Relaxed structures from a DFT study of an adlayer of atomic H on Al-terminated NiAl(100)

They can include metastable forms and reference structures, such as a clean host or a free molecule. Learned potentials proposed many of the starting structures, and made any amorphous part.

A slab (Al48H8Ni36), relaxed in rev-vdW-DF2 with the first 48 atoms held:
92
Lattice="10.3862 0 0 -3.9947 9.5872 0 0 0 22.5" pbc="T T F"
Al 1.997 0.4 6
Al 5.992 1.198 6
Al -0.399 1.997 6
Al 3.595 2.796 6
Al 7.59 3.595 6
Al 1.198 4.394 6
Al 5.193 5.193 6
Al -1.198 5.992 6
Al 2.796 6.791 6
Al 6.791 7.59 6
Al 0.399 8.389 6
Al 4.394 9.188 6
Ni 0 0 7.44
Ni 3.995 0.799 7.44
Ni 7.989 1.598 7.44
Ni 1.598 2.397 7.44
Ni 5.593 3.196 7.44
Ni -0.799 3.995 7.44
Ni 3.196 4.794 7.44
Ni 7.19 5.593 7.44
Ni 0.799 6.392 7.44
Ni 4.794 7.19 7.44
Ni -1.598 7.989 7.44
Ni 2.397 8.788 7.44
Al 1.997 0.4 8.881
Al 5.992 1.198 8.881
Al -0.399 1.997 8.881
Al 3.595 2.796 8.881
Al 7.59 3.595 8.881
Al 1.198 4.394 8.881
Al 5.193 5.193 8.881
Al -1.198 5.992 8.881
Al 2.796 6.791 8.881
Al 6.791 7.59 8.881
Al 0.399 8.389 8.881
Al 4.394 9.188 8.881
Ni 0 0 10.321
Ni 3.995 0.799 10.321
Ni 7.989 1.598 10.321
Ni 1.598 2.397 10.321
Ni 5.593 3.196 10.321
Ni -0.799 3.995 10.321
Ni 3.196 4.794 10.321
Ni 7.19 5.593 10.321
Ni 0.799 6.392 10.321
Ni 4.794 7.19 10.321
Ni -1.598 7.989 10.321
Ni 2.397 8.788 10.321
Al 2.024 0.391 11.729
Al 5.963 1.199 11.734
Al -0.377 2.031 11.723
Al 7.572 3.617 11.73
Al 6.803 7.562 11.734
Al 4.371 9.152 11.722
Al 3.545 2.797 11.771
Al 1.193 4.387 11.769
Al 5.19 5.236 11.768
Al -1.178 5.946 11.772
Al 2.807 6.806 11.805
Al 0.44 8.403 11.768
Ni 10.38 -0.001 12.98
Ni 7.991 1.592 12.981
Ni 5.513 3.238 13.1
Ni -1.528 7.932 13.1
Ni 3.983 0.817 13.245
Ni 3.224 4.82 13.246
Ni 7.211 5.589 13.247
Ni 0.813 6.428 13.247
Ni 1.569 2.311 13.326
Ni -0.867 3.934 13.327
Ni 4.822 7.225 13.335
Ni 2.418 8.828 13.335
Al 6.046 1.3 14.547
Al 1.194 4.387 14.502
Al 6.863 7.679 14.548
Al 1.937 0.269 14.552
Al -0.472 1.888 14.562
Al 7.493 3.489 14.552
Al 4.463 9.291 14.553
Al 3.583 2.792 14.701
Al 5.231 5.203 14.695
Al -1.197 5.979 14.702
Al 2.8 6.797 14.746
Al 0.394 8.43 14.695
H 9.186 0.796 15.805
H 6.835 2.346 15.798
H -2.86 8.811 15.798
H 3.729 2.719 16.295
H 5.393 5.032 16.28
H -1.318 6.084 16.297
H 2.759 6.732 16.345
H 0.171 8.519 16.279

A slab (Al48H8Ni36), relaxed in rev-vdW-DF2 with the first 48 atoms held:
92
Lattice="10.3862 0 0 -3.9947 9.5872 0 0 0 22.5" pbc="T T F"
Al 1.997 0.4 6
Al 5.992 1.198 6
Al -0.399 1.997 6
Al 3.595 2.796 6
Al 7.59 3.595 6
Al 1.198 4.394 6
Al 5.193 5.193 6
Al -1.198 5.992 6
Al 2.796 6.791 6
Al 6.791 7.59 6
Al 0.399 8.389 6
Al 4.394 9.188 6
Ni 0 0 7.44
Ni 3.995 0.799 7.44
Ni 7.989 1.598 7.44
Ni 1.598 2.397 7.44
Ni 5.593 3.196 7.44
Ni -0.799 3.995 7.44
Ni 3.196 4.794 7.44
Ni 7.19 5.593 7.44
Ni 0.799 6.392 7.44
Ni 4.794 7.19 7.44
Ni -1.598 7.989 7.44
Ni 2.397 8.788 7.44
Al 1.997 0.4 8.881
Al 5.992 1.198 8.881
Al -0.399 1.997 8.881
Al 3.595 2.796 8.881
Al 7.59 3.595 8.881
Al 1.198 4.394 8.881
Al 5.193 5.193 8.881
Al -1.198 5.992 8.881
Al 2.796 6.791 8.881
Al 6.791 7.59 8.881
Al 0.399 8.389 8.881
Al 4.394 9.188 8.881
Ni 0 0 10.321
Ni 3.995 0.799 10.321
Ni 7.989 1.598 10.321
Ni 1.598 2.397 10.321
Ni 5.593 3.196 10.321
Ni -0.799 3.995 10.321
Ni 3.196 4.794 10.321
Ni 7.19 5.593 10.321
Ni 0.799 6.392 10.321
Ni 4.794 7.19 10.321
Ni -1.598 7.989 10.321
Ni 2.397 8.788 10.321
Al 2.024 0.429 11.727
Al -0.382 2.034 11.727
Al 6.773 7.554 11.727
Al 4.367 9.158 11.727
Al 5.953 1.194 11.753
Al 3.562 2.781 11.79
Al 7.579 3.633 11.753
Al 1.197 4.358 11.79
Al 5.195 5.229 11.79
Al -1.188 5.954 11.753
Al 2.829 6.806 11.791
Al 0.439 8.394 11.753
Ni 0 0 12.981
Ni 7.985 1.601 12.986
Ni -1.594 7.987 12.986
Ni 5.532 3.236 13.13
Ni 0.859 6.351 13.13
Ni 3.994 0.762 13.343
Ni 1.574 2.359 13.338
Ni -0.833 3.979 13.344
Ni 3.196 4.794 13.25
Ni 7.225 5.608 13.344
Ni 4.819 7.227 13.338
Ni 2.399 8.826 13.345
Al 1.928 0.293 14.552
Al 6.062 1.29 14.587
Al -0.469 1.891 14.552
Al 7.532 3.495 14.587
Al -1.14 6.091 14.587
Al 6.862 7.695 14.552
Al 0.33 8.297 14.587
Al 4.465 9.293 14.552
Al 3.593 2.787 14.714
Al 1.192 4.388 14.713
Al 5.201 5.199 14.714
Al 2.799 6.8 14.714
H 9.195 0.794 15.8
H 6.86 2.351 15.827
H -0.468 7.236 15.827
H -2.802 8.792 15.8
H 3.764 2.733 16.304
H 1.079 4.524 16.305
H 5.314 5.062 16.304
H 2.629 6.851 16.305

A slab (Al48H8Ni36), relaxed in rev-vdW-DF2 with the first 48 atoms held:
92
Lattice="10.3862 0 0 -3.9947 9.5872 0 0 0 22.5" pbc="T T F"
Al 1.997 0.4 6
Al 5.992 1.198 6
Al -0.399 1.997 6
Al 3.595 2.796 6
Al 7.59 3.595 6
Al 1.198 4.394 6
Al 5.193 5.193 6
Al -1.198 5.992 6
Al 2.796 6.791 6
Al 6.791 7.59 6
Al 0.399 8.389 6
Al 4.394 9.188 6
Ni 0 0 7.44
Ni 3.995 0.799 7.44
Ni 7.989 1.598 7.44
Ni 1.598 2.397 7.44
Ni 5.593 3.196 7.44
Ni -0.799 3.995 7.44
Ni 3.196 4.794 7.44
Ni 7.19 5.593 7.44
Ni 0.799 6.392 7.44
Ni 4.794 7.19 7.44
Ni -1.598 7.989 7.44
Ni 2.397 8.788 7.44
Al 1.997 0.4 8.881
Al 5.992 1.198 8.881
Al -0.399 1.997 8.881
Al 3.595 2.796 8.881
Al 7.59 3.595 8.881
Al 1.198 4.394 8.881
Al 5.193 5.193 8.881
Al -1.198 5.992 8.881
Al 2.796 6.791 8.881
Al 6.791 7.59 8.881
Al 0.399 8.389 8.881
Al 4.394 9.188 8.881
Ni 0 0 10.321
Ni 3.995 0.799 10.321
Ni 7.989 1.598 10.321
Ni 1.598 2.397 10.321
Ni 5.593 3.196 10.321
Ni -0.799 3.995 10.321
Ni 3.196 4.794 10.321
Ni 7.19 5.593 10.321
Ni 0.799 6.392 10.321
Ni 4.794 7.19 10.321
Ni -1.598 7.989 10.321
Ni 2.397 8.788 10.321
Al 5.982 1.205 11.713
Al -0.389 2.014 11.714
Al 2.785 6.775 11.714
Al 6.801 7.583 11.713
Al 4.394 9.188 11.74
Al 1.986 0.401 11.751
Al 3.61 2.787 11.75
Al 7.595 3.585 11.751
Al 1.198 4.394 11.768
Al 5.188 5.203 11.751
Al -1.213 6.002 11.75
Al 0.411 8.387 11.751
Ni 10.366 0.001 13.165
Ni 3.954 0.774 13.19
Ni 7.998 1.58 13.166
Ni 1.65 2.402 13.201
Ni 5.599 3.243 13.19
Ni -0.815 4.045 13.201
Ni 3.211 4.744 13.201
Ni 7.183 5.545 13.19
Ni 0.747 6.386 13.201
Ni 4.785 7.208 13.165
Ni -1.557 8.014 13.19
Ni 2.417 8.788 13.165
Al 5.978 1.208 14.435
Al -0.383 2.021 14.438
Al 2.78 6.768 14.438
Al 6.805 7.581 14.435
Al 1.962 0.389 14.675
Al 3.632 2.772 14.676
Al 7.594 3.559 14.675
Al 1.198 4.394 14.676
Al 5.189 5.229 14.675
Al -1.235 6.016 14.676
Al 0.435 8.399 14.675
Al 4.394 9.188 14.674
H 1.848 0.357 16.271
H 3.702 2.725 16.271
H 7.606 3.442 16.271
H 1.199 4.393 16.275
H 5.176 5.348 16.271
H -1.305 6.062 16.27
H 0.548 8.432 16.271
H 4.395 9.187 16.279

A slab (Al48H8Ni36), relaxed in rev-vdW-DF2 with the first 48 atoms held:
92
Lattice="10.3862 0 0 -3.9947 9.5872 0 0 0 22.5" pbc="T T F"
Al 1.997 0.4 6
Al 5.992 1.198 6
Al -0.399 1.997 6
Al 3.595 2.796 6
Al 7.59 3.595 6
Al 1.198 4.394 6
Al 5.193 5.193 6
Al -1.198 5.992 6
Al 2.796 6.791 6
Al 6.791 7.59 6
Al 0.399 8.389 6
Al 4.394 9.188 6
Ni 0 0 7.44
Ni 3.995 0.799 7.44
Ni 7.989 1.598 7.44
Ni 1.598 2.397 7.44
Ni 5.593 3.196 7.44
Ni -0.799 3.995 7.44
Ni 3.196 4.794 7.44
Ni 7.19 5.593 7.44
Ni 0.799 6.392 7.44
Ni 4.794 7.19 7.44
Ni -1.598 7.989 7.44
Ni 2.397 8.788 7.44
Al 1.997 0.4 8.881
Al 5.992 1.198 8.881
Al -0.399 1.997 8.881
Al 3.595 2.796 8.881
Al 7.59 3.595 8.881
Al 1.198 4.394 8.881
Al 5.193 5.193 8.881
Al -1.198 5.992 8.881
Al 2.796 6.791 8.881
Al 6.791 7.59 8.881
Al 0.399 8.389 8.881
Al 4.394 9.188 8.881
Ni 0 0 10.321
Ni 3.995 0.799 10.321
Ni 7.989 1.598 10.321
Ni 1.598 2.397 10.321
Ni 5.593 3.196 10.321
Ni -0.799 3.995 10.321
Ni 3.196 4.794 10.321
Ni 7.19 5.593 10.321
Ni 0.799 6.392 10.321
Ni 4.794 7.19 10.321
Ni -1.598 7.989 10.321
Ni 2.397 8.788 10.321
Al 2.021 0.415 11.723
Al 5.963 1.2 11.735
Al -0.378 2.02 11.715
Al 7.576 3.623 11.74
Al -1.189 5.956 11.745
Al 6.801 7.552 11.737
Al 4.373 9.15 11.723
Al 3.553 2.797 11.776
Al 1.185 4.387 11.806
Al 5.176 5.231 11.777
Al 2.818 6.804 11.806
Al 0.448 8.393 11.765
Ni 7.992 1.587 12.977
Ni -3.989 9.574 12.977
Ni 5.524 3.242 13.11
Ni -1.538 7.987 13.064
Ni 3.988 0.79 13.248
Ni 0.847 6.403 13.24
Ni 1.566 2.373 13.32
Ni -0.839 3.914 13.303
Ni 3.171 4.798 13.264
Ni 7.167 5.574 13.286
Ni 4.846 7.221 13.336
Ni 2.414 8.835 13.331
Al 1.93 0.313 14.547
Al -0.467 1.87 14.548
Al -1.196 6.006 14.491
Al 6.053 1.301 14.551
Al 7.526 3.488 14.566
Al 6.886 7.684 14.57
Al 4.465 9.283 14.55
Al 3.589 2.771 14.693
Al 1.166 4.394 14.738
Al 5.187 5.185 14.712
Al 2.82 6.817 14.733
Al 0.382 8.398 14.695
H 9.186 0.78 15.798
H 6.857 2.354 15.802
H -2.84 8.828 15.802
H 3.784 2.671 16.28
H 1.097 4.402 16.335
H 5.363 5.036 16.296
H 2.782 6.811 16.33
H 0.1 8.396 16.277

A slab (Al48H10Ni36), relaxed in rev-vdW-DF2 with the first 48 atoms held:
94
Lattice="10.3862 0 0 -3.9947 9.5872 0 0 0 22.5" pbc="T T F"
Al 1.997 0.4 6
Al 5.992 1.198 6
Al -0.399 1.997 6
Al 3.595 2.796 6
Al 7.59 3.595 6
Al 1.198 4.394 6
Al 5.193 5.193 6
Al -1.198 5.992 6
Al 2.796 6.791 6
Al 6.791 7.59 6
Al 0.399 8.389 6
Al 4.394 9.188 6
Ni 0 0 7.44
Ni 3.995 0.799 7.44
Ni 7.989 1.598 7.44
Ni 1.598 2.397 7.44
Ni 5.593 3.196 7.44
Ni -0.799 3.995 7.44
Ni 3.196 4.794 7.44
Ni 7.19 5.593 7.44
Ni 0.799 6.392 7.44
Ni 4.794 7.19 7.44
Ni -1.598 7.989 7.44
Ni 2.397 8.788 7.44
Al 1.997 0.4 8.881
Al 5.992 1.198 8.881
Al -0.399 1.997 8.881
Al 3.595 2.796 8.881
Al 7.59 3.595 8.881
Al 1.198 4.394 8.881
Al 5.193 5.193 8.881
Al -1.198 5.992 8.881
Al 2.796 6.791 8.881
Al 6.791 7.59 8.881
Al 0.399 8.389 8.881
Al 4.394 9.188 8.881
Ni 0 0 10.321
Ni 3.995 0.799 10.321
Ni 7.989 1.598 10.321
Ni 1.598 2.397 10.321
Ni 5.593 3.196 10.321
Ni -0.799 3.995 10.321
Ni 3.196 4.794 10.321
Ni 7.19 5.593 10.321
Ni 0.799 6.392 10.321
Ni 4.794 7.19 10.321
Ni -1.598 7.989 10.321
Ni 2.397 8.788 10.321
Al 2.017 0.397 11.727
Al 5.973 1.198 11.723
Al -0.369 2.002 11.728
Al 3.588 2.808 11.726
Al 7.598 3.612 11.733
Al 5.186 5.218 11.742
Al 6.805 7.548 11.741
Al 4.377 9.155 11.712
Al 1.173 4.422 11.777
Al -1.187 5.961 11.799
Al 2.779 6.812 11.783
Al 0.407 8.395 11.787
Ni 8.005 1.583 12.976
Ni 6.395 9.54 13.011
Ni 1.632 2.441 13.099
Ni 5.553 3.233 13.075
Ni 3.985 0.83 13.215
Ni 3.187 4.824 13.199
Ni 7.189 5.568 13.223
Ni 4.79 7.184 13.208
Ni -1.591 7.966 13.21
Ni -0.805 3.848 13.349
Ni 0.791 6.42 13.264
Ni 2.406 8.854 13.291
Al 1.933 0.416 14.525
Al 6.047 1.305 14.538
Al 4.452 9.243 14.532
Al -0.346 1.789 14.649
Al 3.601 2.812 14.627
Al 7.535 3.48 14.559
Al 5.197 5.18 14.644
Al 6.786 7.604 14.622
Al 1.205 4.375 14.677
Al -1.219 5.946 14.699
Al 2.809 6.815 14.699
Al 0.373 8.437 14.718
H 9.031 0.701 15.792
H 0.983 1.091 15.799
H 6.85 2.344 15.787
H 3.716 2.648 16.217
H 5.347 5.039 16.231
H 6.689 7.92 16.193
H 1.247 4.219 16.266
H -1.288 5.992 16.293
H 2.875 6.822 16.293
H 0.315 8.544 16.311

A slab (Al48H10Ni36), relaxed in rev-vdW-DF2 with the first 48 atoms held:
94
Lattice="10.3862 0 0 -3.9947 9.5872 0 0 0 22.5" pbc="T T F"
Al 1.997 0.4 6
Al 5.992 1.198 6
Al -0.399 1.997 6
Al 3.595 2.796 6
Al 7.59 3.595 6
Al 1.198 4.394 6
Al 5.193 5.193 6
Al -1.198 5.992 6
Al 2.796 6.791 6
Al 6.791 7.59 6
Al 0.399 8.389 6
Al 4.394 9.188 6
Ni 0 0 7.44
Ni 3.995 0.799 7.44
Ni 7.989 1.598 7.44
Ni 1.598 2.397 7.44
Ni 5.593 3.196 7.44
Ni -0.799 3.995 7.44
Ni 3.196 4.794 7.44
Ni 7.19 5.593 7.44
Ni 0.799 6.392 7.44
Ni 4.794 7.19 7.44
Ni -1.598 7.989 7.44
Ni 2.397 8.788 7.44
Al 1.997 0.4 8.881
Al 5.992 1.198 8.881
Al -0.399 1.997 8.881
Al 3.595 2.796 8.881
Al 7.59 3.595 8.881
Al 1.198 4.394 8.881
Al 5.193 5.193 8.881
Al -1.198 5.992 8.881
Al 2.796 6.791 8.881
Al 6.791 7.59 8.881
Al 0.399 8.389 8.881
Al 4.394 9.188 8.881
Ni 0 0 10.321
Ni 3.995 0.799 10.321
Ni 7.989 1.598 10.321
Ni 1.598 2.397 10.321
Ni 5.593 3.196 10.321
Ni -0.799 3.995 10.321
Ni 3.196 4.794 10.321
Ni 7.19 5.593 10.321
Ni 0.799 6.392 10.321
Ni 4.794 7.19 10.321
Ni -1.598 7.989 10.321
Ni 2.397 8.788 10.321
Al 2.022 0.406 11.717
Al 5.96 1.2 11.742
Al -0.403 2.022 11.716
Al 7.576 3.625 11.742
Al -1.184 5.963 11.742
Al 6.795 7.565 11.717
Al 0.432 8.387 11.742
Al 4.37 9.181 11.716
Al 3.577 2.8 11.784
Al 1.209 4.378 11.784
Al 5.183 5.209 11.784
Al 2.815 6.787 11.784
Ni 0 0 12.956
Ni 7.942 1.63 13.052
Ni -1.55 7.958 13.053
Ni 3.984 0.788 13.201
Ni 5.575 3.208 13.202
Ni -0.804 3.981 13.201
Ni 7.196 5.607 13.201
Ni 0.816 6.38 13.202
Ni 2.408 8.799 13.2
Ni 1.559 2.339 13.285
Ni 3.196 4.794 13.252
Ni 4.832 7.248 13.285
Al 1.941 0.291 14.538
Al -0.478 1.904 14.537
Al 6.869 7.684 14.538
Al 4.451 9.296 14.537
Al 6.003 1.202 14.629
Al 7.591 3.583 14.629
Al -1.199 6.004 14.629
Al 0.388 8.385 14.63
Al 3.589 2.766 14.695
Al 1.173 4.376 14.695
Al 5.219 5.211 14.695
Al 2.803 6.822 14.695
H 9.237 0.766 15.773
H -2.845 8.821 15.773
H 6.245 1.084 16.206
H 7.793 3.405 16.206
H -1.401 6.182 16.206
H 0.146 8.502 16.206
H 3.615 2.694 16.288
H 1.096 4.372 16.288
H 5.295 5.215 16.288
H 2.777 6.894 16.288

A slab (Al48H10Ni36), relaxed in rev-vdW-DF2 with the first 48 atoms held:
94
Lattice="10.3862 0 0 -3.9947 9.5872 0 0 0 22.5" pbc="T T F"
Al 1.997 0.4 6
Al 5.992 1.198 6
Al -0.399 1.997 6
Al 3.595 2.796 6
Al 7.59 3.595 6
Al 1.198 4.394 6
Al 5.193 5.193 6
Al -1.198 5.992 6
Al 2.796 6.791 6
Al 6.791 7.59 6
Al 0.399 8.389 6
Al 4.394 9.188 6
Ni 0 0 7.44
Ni 3.995 0.799 7.44
Ni 7.989 1.598 7.44
Ni 1.598 2.397 7.44
Ni 5.593 3.196 7.44
Ni -0.799 3.995 7.44
Ni 3.196 4.794 7.44
Ni 7.19 5.593 7.44
Ni 0.799 6.392 7.44
Ni 4.794 7.19 7.44
Ni -1.598 7.989 7.44
Ni 2.397 8.788 7.44
Al 1.997 0.4 8.881
Al 5.992 1.198 8.881
Al -0.399 1.997 8.881
Al 3.595 2.796 8.881
Al 7.59 3.595 8.881
Al 1.198 4.394 8.881
Al 5.193 5.193 8.881
Al -1.198 5.992 8.881
Al 2.796 6.791 8.881
Al 6.791 7.59 8.881
Al 0.399 8.389 8.881
Al 4.394 9.188 8.881
Ni 0 0 10.321
Ni 3.995 0.799 10.321
Ni 7.989 1.598 10.321
Ni 1.598 2.397 10.321
Ni 5.593 3.196 10.321
Ni -0.799 3.995 10.321
Ni 3.196 4.794 10.321
Ni 7.19 5.593 10.321
Ni 0.799 6.392 10.321
Ni 4.794 7.19 10.321
Ni -1.598 7.989 10.321
Ni 2.397 8.788 10.321
Al 2.003 0.382 11.74
Al -0.41 1.98 11.727
Al 3.628 2.809 11.728
Al 1.177 4.425 11.714
Al 5.222 5.189 11.728
Al 2.778 6.836 11.738
Al 4.361 9.179 11.747
Al 5.977 1.179 11.768
Al 7.629 3.59 11.76
Al -1.197 5.982 11.783
Al 6.801 7.543 11.751
Al 0.377 8.425 11.794
Ni 1.616 2.424 12.978
Ni 3.198 4.855 13.02
Ni 5.659 3.17 13.104
Ni 6.348 9.495 13.085
Ni 7.991 1.58 13.202
Ni 7.211 5.537 13.25
Ni 0.789 6.434 13.201
Ni 4.783 7.174 13.204
Ni -1.621 7.976 13.23
Ni 2.364 8.805 13.243
Ni 3.934 0.936 13.338
Ni -0.743 3.951 13.274
Al 1.895 0.471 14.544
Al -0.309 1.916 14.525
Al 1.282 4.378 14.526
Al 5.158 5.148 14.542
Al 3.563 3.009 14.641
Al 2.786 6.789 14.632
Al 4.387 9.186 14.644
Al 5.974 1.227 14.681
Al 7.625 3.555 14.687
Al -1.158 5.976 14.694
Al 6.775 7.56 14.667
Al 0.352 8.435 14.696
H 0.833 1.259 15.774
H 2.217 3.628 15.787
H 4.531 4.164 15.806
H 2.845 6.472 16.204
H 4.543 9.314 16.231
H 5.935 1.344 16.273
H 7.54 3.587 16.28
H -1.115 5.941 16.288
H 6.813 7.693 16.26
H 0.363 8.396 16.291

A slab (Al48H10Ni36), relaxed in rev-vdW-DF2 with the first 48 atoms held:
94
Lattice="10.3862 0 0 -3.9947 9.5872 0 0 0 22.5" pbc="T T F"
Al 1.997 0.4 6
Al 5.992 1.198 6
Al -0.399 1.997 6
Al 3.595 2.796 6
Al 7.59 3.595 6
Al 1.198 4.394 6
Al 5.193 5.193 6
Al -1.198 5.992 6
Al 2.796 6.791 6
Al 6.791 7.59 6
Al 0.399 8.389 6
Al 4.394 9.188 6
Ni 0 0 7.44
Ni 3.995 0.799 7.44
Ni 7.989 1.598 7.44
Ni 1.598 2.397 7.44
Ni 5.593 3.196 7.44
Ni -0.799 3.995 7.44
Ni 3.196 4.794 7.44
Ni 7.19 5.593 7.44
Ni 0.799 6.392 7.44
Ni 4.794 7.19 7.44
Ni -1.598 7.989 7.44
Ni 2.397 8.788 7.44
Al 1.997 0.4 8.881
Al 5.992 1.198 8.881
Al -0.399 1.997 8.881
Al 3.595 2.796 8.881
Al 7.59 3.595 8.881
Al 1.198 4.394 8.881
Al 5.193 5.193 8.881
Al -1.198 5.992 8.881
Al 2.796 6.791 8.881
Al 6.791 7.59 8.881
Al 0.399 8.389 8.881
Al 4.394 9.188 8.881
Ni 0 0 10.321
Ni 3.995 0.799 10.321
Ni 7.989 1.598 10.321
Ni 1.598 2.397 10.321
Ni 5.593 3.196 10.321
Ni -0.799 3.995 10.321
Ni 3.196 4.794 10.321
Ni 7.19 5.593 10.321
Ni 0.799 6.392 10.321
Ni 4.794 7.19 10.321
Ni -1.598 7.989 10.321
Ni 2.397 8.788 10.321
Al 1.993 0.421 11.726
Al 6.014 1.196 11.749
Al -0.412 1.982 11.717
Al 3.616 2.801 11.724
Al 1.193 4.438 11.728
Al -1.208 6.011 11.727
Al 7.586 3.587 11.762
Al 5.186 5.179 11.762
Al 2.805 6.794 11.762
Al 6.804 7.56 11.754
Al 0.396 8.37 11.751
Al 4.376 9.172 11.753
Ni 1.589 2.465 13.013
Ni 4.027 0.774 13.09
Ni 6.375 9.526 13.086
Ni 8.014 1.586 13.215
Ni 5.597 3.167 13.22
Ni -0.788 3.983 13.152
Ni 3.186 4.795 13.207
Ni 7.157 5.555 13.207
Ni 0.818 6.405 13.208
Ni 4.811 7.161 13.211
Ni -1.621 8.131 13.23
Ni 2.379 8.784 13.209
Al -1.211 6.02 14.433
Al -0.334 1.963 14.518
Al 3.551 2.757 14.534
Al 1.954 0.618 14.63
Al 5.993 1.19 14.649
Al 1.183 4.391 14.629
Al 4.401 9.179 14.639
Al 7.64 3.586 14.681
Al 5.175 5.157 14.686
Al 2.801 6.803 14.665
Al 6.812 7.598 14.668
Al 0.366 8.405 14.675
H 0.631 1.285 15.786
H 2.918 1.767 15.795
H 5.846 1.26 16.237
H 1.145 4.127 16.212
H 4.524 9.299 16.226
H 7.784 3.623 16.273
H 5.173 5.102 16.28
H 2.769 6.775 16.258
H 6.927 7.679 16.262
H 0.227 8.461 16.267

A slab (Al48H12Ni36), relaxed in rev-vdW-DF2 with the first 48 atoms held:
96
Lattice="10.3862 0 0 -3.9947 9.5872 0 0 0 22.5" pbc="T T F"
Al 1.997 0.4 6
Al 5.992 1.198 6
Al -0.399 1.997 6
Al 3.595 2.796 6
Al 7.59 3.595 6
Al 1.198 4.394 6
Al 5.193 5.193 6
Al -1.198 5.992 6
Al 2.796 6.791 6
Al 6.791 7.59 6
Al 0.399 8.389 6
Al 4.394 9.188 6
Ni 0 0 7.44
Ni 3.995 0.799 7.44
Ni 7.989 1.598 7.44
Ni 1.598 2.397 7.44
Ni 5.593 3.196 7.44
Ni -0.799 3.995 7.44
Ni 3.196 4.794 7.44
Ni 7.19 5.593 7.44
Ni 0.799 6.392 7.44
Ni 4.794 7.19 7.44
Ni -1.598 7.989 7.44
Ni 2.397 8.788 7.44
Al 1.997 0.4 8.881
Al 5.992 1.198 8.881
Al -0.399 1.997 8.881
Al 3.595 2.796 8.881
Al 7.59 3.595 8.881
Al 1.198 4.394 8.881
Al 5.193 5.193 8.881
Al -1.198 5.992 8.881
Al 2.796 6.791 8.881
Al 6.791 7.59 8.881
Al 0.399 8.389 8.881
Al 4.394 9.188 8.881
Ni 0 0 10.321
Ni 3.995 0.799 10.321
Ni 7.989 1.598 10.321
Ni 1.598 2.397 10.321
Ni 5.593 3.196 10.321
Ni -0.799 3.995 10.321
Ni 3.196 4.794 10.321
Ni 7.19 5.593 10.321
Ni 0.799 6.392 10.321
Ni 4.794 7.19 10.321
Ni -1.598 7.989 10.321
Ni 2.397 8.788 10.321
Al 5.984 1.176 11.744
Al -0.42 1.978 11.735
Al 3.59 2.803 11.725
Al 7.614 3.596 11.737
Al 1.187 4.394 11.709
Al 5.216 5.199 11.712
Al 2.786 6.829 11.721
Al 2.008 0.365 11.762
Al -1.199 5.995 11.773
Al 6.804 7.582 11.773
Al 0.384 8.409 11.786
Al 4.397 9.188 11.751
Ni 3.197 4.846 12.998
Ni 1.563 2.356 13.057
Ni 5.626 3.174 13.062
Ni 3.976 0.911 13.243
Ni 7.974 1.593 13.182
Ni -0.765 3.969 13.179
Ni 7.188 5.559 13.204
Ni 0.817 6.392 13.18
Ni 4.783 7.193 13.177
Ni 2.405 8.79 13.19
Ni 6.382 9.568 13.198
Ni -1.597 7.965 13.317
Al 1.285 4.356 14.508
Al 5.153 5.14 14.518
Al 1.987 0.491 14.649
Al 5.97 1.242 14.644
Al -0.417 1.997 14.626
Al 3.574 3.004 14.621
Al 7.578 3.58 14.622
Al 2.813 6.763 14.614
Al -1.146 5.893 14.67
Al 6.708 7.549 14.677
Al 0.472 8.422 14.653
Al 4.371 9.207 14.651
H -1.574 7.994 14.865
H 2.249 3.654 15.77
H 4.536 4.147 15.783
H 2.045 0.558 16.239
H 5.865 1.349 16.233
H -0.278 2.14 16.21
H 7.453 3.645 16.211
H 2.86 6.455 16.186
H 0.472 8.355 16.241
H 4.372 9.166 16.243
H -1.087 5.9 16.26
H 6.75 7.498 16.267
